Relaxed structures from a DFT study of these cases:
- tricarbonyl(trimethylenemethane)ruthenium adsorbed on a full inhibitor layer of bis(dimethylamino)dimethylsilane (bound by SiMe2(NMe2)2 + H* → SiC4H12N* + C2H7N; 1.4 per nm²) on Cu2O(100) with 5.6 bridging OH per nm² (a model of copper's native oxide)
- the reaction O-H* + Ru(tmm)(CO)3 → O-Ru(CO)3(tmm·H)* (Ru(tmm)(CO)3 = tricarbonyl(trimethylenemethane)ruthenium) at a full inhibitor layer of bis(dimethylamino)dimethylsilane (bound by SiMe2(NMe2)2 + H* → SiC4H12N* + C2H7N; 1.4 per nm²) on Cu2O(100) with 5.6 bridging OH per nm² (a model of copper's native oxide)
- the reaction Ru(tmm)(CO)3 → Ru(tmm)(CO)2* + CO (Ru(tmm)(CO)3 = tricarbonyl(trimethylenemethane)ruthenium) at a full inhibitor layer of bis(dimethylamino)dimethylsilane (bound by SiMe2(NMe2)2 + H* → SiC4H12N* + C2H7N; 1.4 per nm²) on Cu2O(100) with 5.6 bridging OH per nm² (a model of copper's native oxide)
- the reaction [C4H12NSi]* + Ru(tmm)(CO)3 → [C4H12NSi]Ru(tmm)(CO)2* + CO (Ru(tmm)(CO)3 = tricarbonyl(trimethylenemethane)ruthenium) at a full inhibitor layer of bis(dimethylamino)dimethylsilane (bound by SiMe2(NMe2)2 + H* → SiC4H12N* + C2H7N; 1.4 per nm²) on Cu2O(100) with 5.6 bridging OH per nm² (a model of copper's native oxide)
- tricarbonyl(trimethylenemethane)ruthenium adsorbed on a full inhibitor layer of bis(dimethylamino)dimethylsilane (bound by SiMe2(NMe2)2 + H* → SiC4H12N* + C2H7N; 1.4 per nm²), less one molecule per cell, on Cu2O(100) with 5.6 bridging OH per nm² (a model of copper's native oxide)
- the reaction O-H* + Ru(tmm)(CO)3 → O-Ru(CO)3(tmm·H)* (Ru(tmm)(CO)3 = tricarbonyl(trimethylenemethane)ruthenium) at a full inhibitor layer of bis(dimethylamino)dimethylsilane (bound by SiMe2(NMe2)2 + H* → SiC4H12N* + C2H7N; 1.4 per nm²), less one molecule per cell, on Cu2O(100) with 5.6 bridging OH per nm² (a model of copper's native oxide)
- the reaction Ru(tmm)(CO)3 → Ru(tmm)(CO)2* + CO (Ru(tmm)(CO)3 = tricarbonyl(trimethylenemethane)ruthenium) at a full inhibitor layer of bis(dimethylamino)dimethylsilane (bound by SiMe2(NMe2)2 + H* → SiC4H12N* + C2H7N; 1.4 per nm²), less one molecule per cell, on Cu2O(100) with 5.6 bridging OH per nm² (a model of copper's native oxide)
- the reaction [C4H12NSi]* + Ru(tmm)(CO)3 → [C4H12NSi]Ru(tmm)(CO)2* + CO (Ru(tmm)(CO)3 = tricarbonyl(trimethylenemethane)ruthenium) at a full inhibitor layer of bis(dimethylamino)dimethylsilane (bound by SiMe2(NMe2)2 + H* → SiC4H12N* + C2H7N; 1.4 per nm²), less one molecule per cell, on Cu2O(100) with 5.6 bridging OH per nm² (a model of copper's native oxide)

They can include metastable forms and reference structures, such as a clean host or a free molecule. Learned potentials proposed many of the starting structures, and made any amorphous part.

A slab (C4Cu64H27NO40Si), relaxed in r2SCAN+rVV10 with the first 56 atoms held:
137
Lattice="11.9648 0 0 0 11.9648 0 0 0 27.5" pbc="T T F"
H 2.984 0.804 6.008
H 8.967 0.816 6.012
H 5.975 3.802 6.002
H 11.955 3.81 6.005
H 2.991 6.791 6.003
H 8.97 6.787 6
H 5.982 9.79 6.003
H 11.963 9.783 6.015
O 5.976 2.989 6.521
O 11.957 2.994 6.521
O 2.989 5.976 6.522
O 8.971 5.975 6.521
O 5.98 8.975 6.521
O 11.962 8.967 6.53
O 2.984 11.954 6.526
O 8.966 11.963 6.525
Cu 1.565 0.014 7.71
Cu 4.402 0.014 7.711
Cu 7.549 0.019 7.711
Cu 10.384 0.017 7.71
Cu 1.411 3.013 7.706
Cu 4.558 3.011 7.706
Cu 7.394 3.013 7.707
Cu 10.54 3.014 7.707
Cu 1.57 6.001 7.706
Cu 4.406 5.999 7.708
Cu 7.552 5.999 7.706
Cu 10.388 6.001 7.708
Cu 1.416 8.988 7.714
Cu 4.563 8.997 7.706
Cu 7.397 8.995 7.708
Cu 10.542 8.988 7.713
O 5.975 0.001 8.656
O 2.984 2.989 8.651
O 8.967 2.991 8.653
O 5.98 5.982 8.652
O 11.962 5.983 8.652
O 2.992 8.972 8.655
O 8.968 8.971 8.656
O 11.957 11.963 8.655
Cu 2.983 1.487 9.713
Cu 5.978 1.505 9.71
Cu 8.969 1.488 9.714
Cu 11.959 1.503 9.708
Cu 2.985 4.491 9.708
Cu 5.98 4.481 9.716
Cu 8.97 4.493 9.71
Cu 11.96 4.482 9.714
Cu 2.989 7.469 9.715
Cu 5.978 7.486 9.708
Cu 8.969 7.469 9.718
Cu 11.961 7.485 9.71
Cu 2.986 10.476 9.71
Cu 5.977 10.463 9.717
Cu 8.969 10.476 9.71
Cu 11.958 10.46 9.715
O 8.97 0 10.791
O 6.016 2.99 10.796
O 11.958 2.986 10.788
O 3.028 5.977 10.781
O 8.966 5.98 10.79
O 0.001 8.969 10.79
O 5.925 8.971 10.789
O 2.96 11.961 10.792
Cu 7.464 0.011 11.848
Cu 1.497 2.96 11.849
Cu 1.539 5.937 11.845
Cu 10.48 5.943 11.831
Cu 7.434 8.975 11.832
Cu 10.454 8.964 11.834
Cu 4.519 2.972 11.862
Cu 7.506 3.032 11.881
Cu 10.486 3.008 11.89
Cu 4.513 5.971 11.861
Cu 7.489 5.988 11.881
Cu 1.47 8.947 11.891
Cu 4.449 8.969 11.885
Cu 1.478 11.935 11.883
Cu 4.453 11.961 11.863
Cu 10.455 11.955 11.876
O 5.961 0.011 12.916
O 3.005 2.95 12.905
O 0.029 5.884 12.874
O 5.994 5.981 12.948
O 8.941 8.994 12.877
O 8.998 3.079 12.968
O 2.959 8.955 12.966
O 11.946 11.91 12.952
Cu 8.972 7.433 13.848
Cu 11.875 7.477 13.771
Cu 8.919 10.57 13.825
Cu 3.006 1.391 13.876
Cu 0.034 1.515 13.896
Cu 8.961 1.48 13.866
Cu 6.026 1.578 13.877
Cu 0.063 4.331 13.854
Cu 6.02 4.399 13.881
Cu 3.085 4.518 13.858
Cu 3.077 7.373 13.888
Cu 6.005 7.57 13.872
Cu 11.863 10.334 13.891
Cu 6.007 10.408 13.874
Cu 2.981 10.527 13.91
Cu 9.091 4.635 13.951
O 8.935 0.03 15.011
O 3.143 5.934 15.049
O 11.752 8.857 14.981
O 0.081 2.936 15.073
O 6.045 2.986 15.078
O 9.049 6.075 15.091
O 6.006 8.991 15.063
O 2.961 11.955 15.083
H 8.107 0.034 15.508
H 0.928 2.922 15.536
H 6.893 3.012 15.541
H 3.993 5.93 15.506
H 6.844 8.965 15.543
H 9.861 6.268 15.617
H 3.77 11.949 15.61
H 0.977 6.297 16.046
Si 11.522 8.674 16.597
H 11.887 5.032 16.688
H 9.157 9.373 16.705
H 10.241 10.751 16.841
C 0.288 6.051 16.858
N 11.128 6.986 16.898
H 1.977 8.553 17.054
C 10.092 9.717 17.16
H 1.384 10.203 17.22
C 1.148 9.157 17.434
H 0.863 6.055 17.796
H 9.928 5.624 17.952
C 10.245 6.669 18.02
H 9.351 7.289 17.992
H 9.969 9.705 18.245
H 1.107 9.031 18.519
H 10.737 6.803 18.996

A slab (C11Cu64H33NO43RuSi), relaxed in r2SCAN+rVV10 with the first 56 atoms held:
154
Lattice="11.9648 0 0 0 11.9648 0 0 0 30" pbc="T T F"
H 2.984 0.804 6.008
H 8.967 0.816 6.012
H 5.975 3.802 6.002
H 11.955 3.81 6.005
H 2.991 6.791 6.003
H 8.97 6.787 6
H 5.982 9.79 6.003
H 11.963 9.783 6.015
O 5.976 2.989 6.521
O 11.957 2.994 6.521
O 2.989 5.976 6.522
O 8.971 5.975 6.521
O 5.98 8.975 6.521
O 11.962 8.967 6.53
O 2.984 11.954 6.526
O 8.966 11.963 6.525
Cu 1.565 0.014 7.71
Cu 4.402 0.014 7.711
Cu 7.549 0.019 7.712
Cu 10.384 0.017 7.71
Cu 1.411 3.013 7.706
Cu 4.558 3.011 7.706
Cu 7.394 3.013 7.707
Cu 10.54 3.014 7.707
Cu 1.57 6.001 7.707
Cu 4.406 5.999 7.709
Cu 7.552 5.999 7.706
Cu 10.388 6.001 7.708
Cu 1.416 8.988 7.714
Cu 4.563 8.997 7.707
Cu 7.397 8.995 7.708
Cu 10.542 8.988 7.713
O 5.975 0.001 8.656
O 2.984 2.989 8.651
O 8.967 2.991 8.653
O 5.98 5.982 8.652
O 11.962 5.983 8.652
O 2.992 8.972 8.655
O 8.968 8.971 8.656
O 11.957 11.963 8.655
Cu 2.983 1.487 9.713
Cu 5.978 1.505 9.71
Cu 8.969 1.488 9.714
Cu 11.959 1.503 9.708
Cu 2.985 4.491 9.708
Cu 5.98 4.481 9.716
Cu 8.97 4.493 9.71
Cu 11.96 4.482 9.714
Cu 2.989 7.469 9.715
Cu 5.978 7.486 9.708
Cu 8.969 7.469 9.718
Cu 11.961 7.485 9.71
Cu 2.986 10.476 9.71
Cu 5.977 10.463 9.717
Cu 8.969 10.476 9.71
Cu 11.958 10.46 9.715
O 8.865 0 10.791
O 0.04 2.989 10.786
O 6.009 2.987 10.802
O 3.099 5.979 10.782
O 8.932 5.983 10.794
O 0.041 8.969 10.783
O 5.933 8.968 10.78
O 2.948 11.961 10.798
Cu 1.421 0.003 11.835
Cu 10.368 0.029 11.85
Cu 10.505 3.02 11.85
Cu 1.595 5.953 11.828
Cu 10.48 5.966 11.796
Cu 7.452 8.992 11.802
Cu 10.48 8.995 11.798
Cu 4.401 0.021 11.928
Cu 7.372 0.039 11.887
Cu 4.528 2.932 11.888
Cu 1.535 2.968 11.864
Cu 7.515 3.021 11.865
Cu 4.561 5.872 11.898
Cu 7.48 5.892 11.928
Cu 1.516 8.966 11.876
Cu 4.475 9.009 11.887
O 0.056 5.932 12.815
O 8.966 9.051 12.83
O 11.876 0.01 12.898
O 3.028 2.916 12.95
O 9.02 3.096 12.924
O 5.888 0.032 13.007
O 6.007 5.755 13.035
O 2.996 9.02 12.966
Cu 11.896 7.52 13.725
Cu 8.965 1.475 13.804
Cu 0.016 4.391 13.819
Cu 3.094 4.542 13.81
Cu 9.157 4.702 13.841
Cu 3.099 7.42 13.846
Cu 9.015 7.488 13.789
Cu 6.108 10.333 13.786
Cu 11.83 10.387 13.831
Cu 8.916 10.611 13.804
Cu 2.711 1.371 13.892
Cu 11.887 1.584 13.858
Cu 6.112 7.394 13.851
Cu 2.641 10.566 13.886
Cu 6.15 1.535 14.042
Cu 6.172 4.243 14.088
O 6.195 8.881 14.943
O 11.75 8.906 14.931
O 8.898 0.053 15.013
O 3.198 5.976 14.989
O 9.132 6.135 15.025
O 11.92 3.008 15.051
O 2.29 11.96 15.06
O 6.531 2.864 15.216
H 8.019 0.089 15.416
H 4.085 5.982 15.375
H 7.062 8.867 15.371
H 0.788 2.979 15.54
H 9.943 6.328 15.548
H 2.899 11.878 15.8
H 9.062 2.566 16.002
H 1.028 6.358 16.039
H 8.596 4.277 16.2
O 4.989 11.379 16.324
C 5.279 0.521 16.43
Si 11.565 8.744 16.55
C 4.033 3.102 16.724
C 8.86 3.36 16.722
O 2.957 3.491 16.689
H 11.95 5.106 16.718
H 9.199 9.452 16.739
H 10.291 10.825 16.791
C 0.347 6.13 16.863
N 11.184 7.062 16.891
H 2.043 8.688 16.93
Ru 5.719 2.275 17.078
C 10.154 9.8 17.145
H 1.387 10.309 17.162
H 9.795 3.533 17.267
C 1.204 9.248 17.353
H 8.378 0.911 17.553
C 7.833 2.968 17.724
H 6.92 4.904 17.733
H 0.931 6.157 17.796
H 9.979 5.728 17.974
C 10.305 6.771 18.02
H 9.413 7.396 17.984
C 7.712 1.606 18.055
C 6.875 3.912 18.17
H 10.079 9.816 18.235
H 1.2 9.093 18.435
C 5.024 1.824 18.755
H 7.371 1.291 19.033
H 10.8 6.92 18.992
H 6.481 3.868 19.178
O 4.572 1.566 19.777

A slab (C11Cu64H33NO43RuSi), relaxed in r2SCAN+rVV10 with the first 56 atoms held:
154
Lattice="11.9648 0 0 0 11.9648 0 0 0 30" pbc="T T F"
H 2.984 0.804 6.008
H 8.967 0.816 6.012
H 5.975 3.802 6.002
H 11.955 3.81 6.005
H 2.991 6.791 6.003
H 8.97 6.787 6
H 5.982 9.79 6.003
H 11.963 9.783 6.015
O 5.976 2.989 6.521
O 11.957 2.994 6.521
O 2.989 5.976 6.522
O 8.971 5.975 6.521
O 5.98 8.975 6.521
O 11.962 8.967 6.53
O 2.984 11.954 6.526
O 8.966 11.963 6.525
Cu 1.565 0.014 7.71
Cu 4.402 0.014 7.711
Cu 7.549 0.019 7.712
Cu 10.384 0.017 7.71
Cu 1.411 3.013 7.706
Cu 4.558 3.011 7.706
Cu 7.394 3.013 7.707
Cu 10.54 3.014 7.707
Cu 1.57 6.001 7.707
Cu 4.406 5.999 7.709
Cu 7.552 5.999 7.706
Cu 10.388 6.001 7.708
Cu 1.416 8.988 7.714
Cu 4.563 8.997 7.707
Cu 7.397 8.995 7.708
Cu 10.542 8.988 7.713
O 5.975 0.001 8.656
O 2.984 2.989 8.651
O 8.967 2.991 8.653
O 5.98 5.982 8.652
O 11.962 5.983 8.652
O 2.992 8.972 8.655
O 8.968 8.971 8.656
O 11.957 11.963 8.655
Cu 2.983 1.487 9.713
Cu 5.978 1.505 9.71
Cu 8.969 1.488 9.714
Cu 11.959 1.503 9.708
Cu 2.985 4.491 9.708
Cu 5.98 4.481 9.716
Cu 8.97 4.493 9.71
Cu 11.96 4.482 9.714
Cu 2.989 7.469 9.715
Cu 5.978 7.486 9.708
Cu 8.969 7.469 9.718
Cu 11.961 7.485 9.71
Cu 2.986 10.476 9.71
Cu 5.977 10.463 9.717
Cu 8.969 10.476 9.71
Cu 11.958 10.46 9.715
O 8.831 0 10.79
O 0.016 2.989 10.79
O 6.01 2.986 10.802
O 3.052 5.979 10.777
O 8.983 5.982 10.791
O 0.074 8.968 10.782
O 5.928 8.969 10.78
O 2.98 11.962 10.802
Cu 1.433 0.009 11.814
Cu 10.35 0.03 11.824
Cu 10.51 5.956 11.826
Cu 7.456 8.979 11.794
Cu 10.506 8.986 11.786
Cu 7.349 0.027 11.904
Cu 4.526 2.933 11.883
Cu 1.517 2.971 11.863
Cu 7.508 3.028 11.872
Cu 10.484 3.018 11.865
Cu 1.575 5.943 11.857
Cu 4.536 5.91 11.853
Cu 7.508 5.918 11.887
Cu 1.539 8.973 11.891
Cu 4.486 9.019 11.912
Cu 4.423 0.005 11.95
O 8.985 9.02 12.805
O 11.869 0.02 12.851
O 3.022 2.918 12.936
O 8.998 3.1 12.949
O 6.005 5.818 12.947
O 0.064 5.914 12.877
O 3.009 9.042 12.998
O 5.892 11.946 13.06
Cu 11.894 7.529 13.738
Cu 8.939 1.489 13.835
Cu 11.846 1.571 13.849
Cu 3.142 4.536 13.809
Cu 9.052 7.466 13.783
Cu 6.181 10.242 13.778
Cu 11.814 10.407 13.805
Cu 8.927 10.583 13.778
Cu 2.648 1.383 13.875
Cu 11.936 4.362 13.859
Cu 9.157 4.688 13.889
Cu 3.123 7.431 13.859
Cu 6.157 7.4 13.851
Cu 2.582 10.585 13.897
Cu 6.099 4.298 13.987
Cu 6.06 1.494 14.115
O 11.741 8.937 14.92
O 2.176 0.024 15.045
O 8.893 0.03 14.982
O 3.237 5.972 14.984
O 9.151 6.135 15.047
O 6.316 8.83 14.997
O 6.435 2.951 15.135
O 11.827 2.968 15.071
H 8.041 0.022 15.437
H 4.114 5.982 15.391
H 7.21 8.792 15.364
H 0.668 2.934 15.603
H 9.958 6.334 15.576
O 4.973 11.383 15.83
H 2.759 11.927 15.81
C 5.245 0.547 15.896
H 8.793 2.912 16.048
H 1.029 6.385 15.99
H 8.215 4.538 16.479
Si 11.583 8.779 16.544
C 3.802 3.015 16.62
O 2.72 3.399 16.666
H 0.01 5.138 16.715
C 0.375 6.165 16.837
H 9.217 9.484 16.782
H 10.312 10.858 16.788
Ru 5.505 2.207 16.906
C 8.524 3.573 16.875
N 11.21 7.095 16.89
H 2.069 8.735 16.885
C 10.182 9.837 17.157
H 1.405 10.344 17.177
C 1.231 9.276 17.333
H 8.226 0.995 17.354
H 9.431 3.718 17.473
H 0.988 6.201 17.75
C 7.503 2.961 17.771
C 7.477 1.556 17.903
H 6.45 4.804 18.049
H 10.064 5.769 18.042
H 9.472 7.428 18.036
C 10.373 6.817 18.055
H 10.135 9.868 18.248
C 6.47 3.753 18.315
C 4.747 1.438 18.416
H 1.241 9.086 18.41
H 7.138 1.088 18.818
H 10.898 6.994 19.007
O 4.254 0.947 19.33
H 6.021 3.505 19.269

A slab (C4Cu64H27NO40Si), relaxed in r2SCAN+rVV10 with the first 56 atoms held:
137
Lattice="11.9648 0 0 0 11.9648 0 0 0 27.5" pbc="T T F"
H 2.984 0.804 6.008
H 8.967 0.816 6.012
H 5.975 3.802 6.002
H 11.955 3.81 6.005
H 2.991 6.791 6.003
H 8.97 6.787 6
H 5.982 9.79 6.003
H 11.963 9.783 6.015
O 5.976 2.989 6.521
O 11.957 2.994 6.521
O 2.989 5.976 6.522
O 8.971 5.975 6.521
O 5.98 8.975 6.521
O 11.962 8.967 6.53
O 2.984 11.954 6.526
O 8.966 11.963 6.525
Cu 1.565 0.014 7.71
Cu 4.402 0.014 7.711
Cu 7.549 0.019 7.711
Cu 10.384 0.017 7.71
Cu 1.411 3.013 7.706
Cu 4.558 3.011 7.706
Cu 7.394 3.013 7.707
Cu 10.54 3.014 7.707
Cu 1.57 6.001 7.706
Cu 4.406 5.999 7.708
Cu 7.552 5.999 7.706
Cu 10.388 6.001 7.708
Cu 1.416 8.988 7.714
Cu 4.563 8.997 7.706
Cu 7.397 8.995 7.708
Cu 10.542 8.988 7.713
O 5.975 0.001 8.656
O 2.984 2.989 8.651
O 8.967 2.991 8.653
O 5.98 5.982 8.652
O 11.962 5.983 8.652
O 2.992 8.972 8.655
O 8.968 8.971 8.656
O 11.957 11.963 8.655
Cu 2.983 1.487 9.713
Cu 5.978 1.505 9.71
Cu 8.969 1.488 9.714
Cu 11.959 1.503 9.708
Cu 2.985 4.491 9.708
Cu 5.98 4.481 9.716
Cu 8.97 4.493 9.71
Cu 11.96 4.482 9.714
Cu 2.989 7.469 9.715
Cu 5.978 7.486 9.708
Cu 8.969 7.469 9.718
Cu 11.961 7.485 9.71
Cu 2.986 10.476 9.71
Cu 5.977 10.463 9.717
Cu 8.969 10.476 9.71
Cu 11.958 10.46 9.715
O 5.971 2.99 10.788
O 11.962 2.991 10.785
O 2.96 5.976 10.788
O 8.981 5.978 10.793
O 5.993 8.97 10.791
O 11.958 8.97 10.792
O 3.007 11.961 10.787
O 8.955 11.961 10.788
Cu 1.511 0.018 11.85
Cu 10.46 0.016 11.838
Cu 7.469 2.972 11.849
Cu 4.465 5.973 11.842
Cu 7.476 5.975 11.848
Cu 1.498 8.968 11.847
Cu 1.489 2.983 11.856
Cu 4.483 2.976 11.864
Cu 10.474 2.985 11.859
Cu 1.481 5.975 11.882
Cu 10.461 5.975 11.884
Cu 4.495 8.964 11.857
Cu 7.485 8.966 11.869
Cu 10.476 8.968 11.877
Cu 4.493 11.946 11.87
Cu 7.478 11.947 11.88
O -0.001 0.058 12.891
O 2.984 2.961 12.924
O 8.97 2.96 12.91
O 5.969 5.969 12.901
O 2.993 8.961 12.916
O 8.981 8.96 12.946
O 5.984 11.942 12.949
O 11.953 5.98 12.96
Cu 3.047 7.372 13.845
Cu 0.082 10.441 13.815
Cu 3.004 1.398 13.884
Cu 9.01 1.398 13.871
Cu 0.023 1.602 13.883
Cu 5.995 1.555 13.885
Cu 0.032 4.411 13.912
Cu 5.992 4.395 13.852
Cu 3.029 4.531 13.87
Cu 8.896 4.526 13.86
Cu 8.904 7.377 13.877
Cu 5.971 7.537 13.861
Cu 0.076 7.56 13.891
Cu 5.985 10.368 13.892
Cu 2.997 10.541 13.858
Cu 9.034 10.531 13.895
O 8.763 5.939 15.036
O 3.066 5.953 15.045
O 0.148 9.03 14.989
O 0.008 2.994 15.098
O 5.969 2.986 15.053
O 5.935 8.942 15.066
O 2.974 11.946 15.071
O 9.054 11.957 15.071
H 9.908 0.024 15.524
H 3.913 5.946 15.512
H 0.827 2.985 15.609
H 6.782 2.995 15.574
H 6.74 8.929 15.599
H 3.792 11.944 15.584
H 9.505 5.925 15.654
H 11.381 6.141 16.253
H 2.868 9.479 16.487
H 2.529 7.756 16.58
H 9.448 7.971 16.598
Si 0.445 9.101 16.618
H 0.597 11.545 16.628
C 2.23 8.731 16.968
H 10.911 11.051 17.052
C 11.719 6.528 17.238
C 0.005 10.817 17.192
H 0.828 6.344 17.283
N 11.421 7.934 17.43
C 9.994 8.179 17.537
H 9.799 9.217 17.807
H 11.235 5.925 18.013
H 2.436 8.754 18.041
H 9.561 7.544 18.318
H 0.232 10.951 18.252

A slab (C10Cu64H33NO42RuSi), relaxed in r2SCAN+rVV10 with the first 56 atoms held:
152
Lattice="11.9648 0 0 0 11.9648 0 0 0 30" pbc="T T F"
H 2.984 0.804 6.008
H 8.967 0.816 6.012
H 5.975 3.802 6.002
H 11.955 3.81 6.005
H 2.991 6.791 6.003
H 8.97 6.787 6
H 5.982 9.79 6.003
H 11.963 9.783 6.015
O 5.976 2.989 6.521
O 11.957 2.994 6.521
O 2.989 5.976 6.522
O 8.971 5.975 6.521
O 5.98 8.975 6.521
O 11.962 8.967 6.53
O 2.984 11.954 6.526
O 8.966 11.963 6.525
Cu 1.565 0.014 7.71
Cu 4.402 0.014 7.711
Cu 7.549 0.019 7.712
Cu 10.384 0.017 7.71
Cu 1.411 3.013 7.706
Cu 4.558 3.011 7.706
Cu 7.394 3.013 7.707
Cu 10.54 3.014 7.707
Cu 1.57 6.001 7.707
Cu 4.406 5.999 7.709
Cu 7.552 5.999 7.706
Cu 10.388 6.001 7.708
Cu 1.416 8.988 7.714
Cu 4.563 8.997 7.707
Cu 7.397 8.995 7.708
Cu 10.542 8.988 7.713
O 5.975 0.001 8.656
O 2.984 2.989 8.651
O 8.967 2.991 8.653
O 5.98 5.982 8.652
O 11.962 5.983 8.652
O 2.992 8.972 8.655
O 8.968 8.971 8.656
O 11.957 11.963 8.655
Cu 2.983 1.487 9.713
Cu 5.978 1.505 9.71
Cu 8.969 1.488 9.714
Cu 11.959 1.503 9.708
Cu 2.985 4.491 9.708
Cu 5.98 4.481 9.716
Cu 8.97 4.493 9.71
Cu 11.96 4.482 9.714
Cu 2.989 7.469 9.715
Cu 5.978 7.486 9.708
Cu 8.969 7.469 9.718
Cu 11.961 7.485 9.71
Cu 2.986 10.476 9.71
Cu 5.977 10.463 9.717
Cu 8.969 10.476 9.71
Cu 11.958 10.46 9.715
O 5.974 2.99 10.79
O 11.96 2.992 10.786
O 2.957 5.976 10.79
O 8.992 5.977 10.795
O 5.989 8.97 10.792
O 11.961 8.97 10.794
O 3.015 11.962 10.789
O 8.956 11.961 10.788
Cu 10.46 0.012 11.841
Cu 4.462 5.971 11.848
Cu 7.484 5.969 11.847
Cu 1.518 0.014 11.851
Cu 1.485 2.985 11.86
Cu 4.485 2.976 11.864
Cu 7.468 2.969 11.858
Cu 10.474 2.984 11.863
Cu 1.481 5.991 11.892
Cu 10.465 5.994 11.898
Cu 1.489 8.974 11.867
Cu 4.492 8.962 11.86
Cu 7.48 8.964 11.87
Cu 10.483 8.964 11.886
Cu 4.498 11.948 11.878
Cu 7.482 11.946 11.884
O 0.004 0.047 12.887
O 2.984 2.96 12.922
O 8.972 2.952 12.915
O 5.974 5.963 12.895
O 8.979 8.945 12.941
O 2.993 8.961 12.923
O 11.957 6.026 12.977
O 5.991 11.939 12.955
Cu 3.03 7.37 13.847
Cu 0.03 10.416 13.799
Cu 3.005 1.397 13.883
Cu 9.002 1.388 13.876
Cu 0.007 1.606 13.859
Cu 5.985 1.554 13.889
Cu 0.014 4.439 13.899
Cu 5.978 4.394 13.855
Cu 3.017 4.529 13.868
Cu 8.896 4.517 13.863
Cu 8.884 7.35 13.854
Cu 5.97 7.526 13.861
Cu 0.081 7.605 13.916
Cu 5.969 10.362 13.893
Cu 3.02 10.541 13.862
Cu 9.034 10.524 13.88
O 8.756 5.93 15.041
O 3.022 5.95 15.044
O 5.923 2.986 15.052
O 11.93 3.007 15.065
O 5.898 8.933 15.06
O 0.105 9.058 15.051
O 2.973 11.946 15.068
O 9.025 11.94 15.066
H 3.846 5.947 15.549
H 9.855 0.008 15.56
H 0.761 2.994 15.612
H 6.707 2.994 15.615
H 9.508 5.924 15.646
H 6.674 8.928 15.634
H 3.771 11.954 15.611
H 9.749 8.29 15.99
H 11.476 6.601 16.216
H 0.585 11.688 16.182
H 2.322 7.71 16.532
H 2.879 9.38 16.509
Si 0.452 9.296 16.648
C 2.171 8.693 16.985
C 0.183 11.1 17.015
C 9.852 8.545 17.055
H 9.61 9.6 17.18
H 11.095 11.355 17.155
C 11.51 6.839 17.295
N 11.226 8.269 17.531
H 9.139 7.959 17.638
H 0.533 6.58 17.668
H 10.771 6.225 17.813
H 0.709 11.416 17.916
H 2.422 8.635 18.044
C 10.257 10.299 19.648
H 9.521 6.472 19.696
O 9.604 11.25 19.663
Ru 11.306 8.748 19.779
H 11.944 5.923 19.902
C 0.966 9.665 19.929
O 1.951 10.224 20.158
C 9.683 7.297 20.383
C 0.077 6.764 20.579
H 8.788 7.761 20.778
H 1.009 6.821 21.128
C 10.863 7.292 21.185
C 11.073 8.502 21.93
H 10.211 9.013 22.341
H 0.027 8.61 22.494
